Ba2PoMnO6 (Fm-3m)

The starting structure is a guess, made by putting other elements into another crystal's structure, with its cell estimated from like compounds, by learned potentials and a fit to DFT's volumes.

r2SCAN: meta-GGA DFT (our DFT code), gave the structure
HSE06: hybrid DFT (our DFT code), at the r2SCAN geometry
PBEsol: plane-wave DFT (our DFT code), relaxed for itself

Computing times, on virtual CPUs of a shared AMD EPYC server
Method | k-points | One run
r2SCAN (our DFT code) | 5×5×5 | 66 s on 1 CPU
r2SCAN (VASP) | 5×5×5 | not given
PBEsol (our DFT code) | 5×5×5 | 44 s on 1 CPU
r2SCAN+rVV10 (our DFT code) | 5×5×5 | 35 s on 1 CPU
HSE06 (our DFT code) | 3×3×3 | 53 s on 2 CPUs
HSE12 (our DFT code) | 3×3×3 | 59 s on 2 CPUs
One run is the wall time to compute the 10-atom cell from scratch, at fixed geometry with those k-points, plus any analysis of its bands, orbitals and charges, which differs between methods. Semilocal runs correct the energies, forces and stresses of HSE06 (our DFT code) and HSE12 (our DFT code) for a coarse k-mesh, and a single run's time leaves them out.

The formation energy's elemental references include antiferromagnetic fcc Mn. Spin-orbit coupling splits the 6p bands of Po by 2 eV or more, so the gaps, masses and densities of states of a method without it are rough. The HSE06 k-mesh is coarse, which can put its gap about 0.1 eV off. Bulk Ba2PoMnO6 was computed with parallel spins. At its relaxed geometry under PBEsol, the lower of two antiparallel starts ends about 20 meV per magnetic atom lower, so the moment, gap and stability given are not the ground state's.

The crystal is cubic (Fm-3m). Its primitive cell in POSCAR format:
Ba2PoMnO6
1.0
0 4.1339 4.1339
4.1339 0 4.1339
4.1339 4.1339 0
O Mn Ba Po
6 1 2 1
Direct
0.7661 0.2339 0.2339
0.2339 0.7661 0.7661
0.2339 0.7661 0.2339
0.7661 0.2339 0.7661
0.2339 0.2339 0.7661
0.7661 0.7661 0.2339
0 0 0
0.25 0.25 0.25
0.75 0.75 0.75
0.5 0.5 0.5

Property | Method and value
Band gap (eV) | r2SCAN gives 0.98, HSE06 gives 1.21, PBEsol gives 1.10
Formation energy (eV/atom) | r2SCAN gives −2.260, PBEsol gives −2.105
Spin moment per atom (μB) | r2SCAN gives 0.30, HSE06 gives 0.30, PBEsol gives 0.30
Volume per atom (Å³) | r2SCAN gives 14.13, PBEsol gives 13.90
Bulk modulus (GPa) | PBEsol gives 151

In r2SCAN the valence edge is mainly O p; the conduction edge is mainly Mn d and O p.

At 0 K, PBEsol finds no imaginary vibration at the zone centre.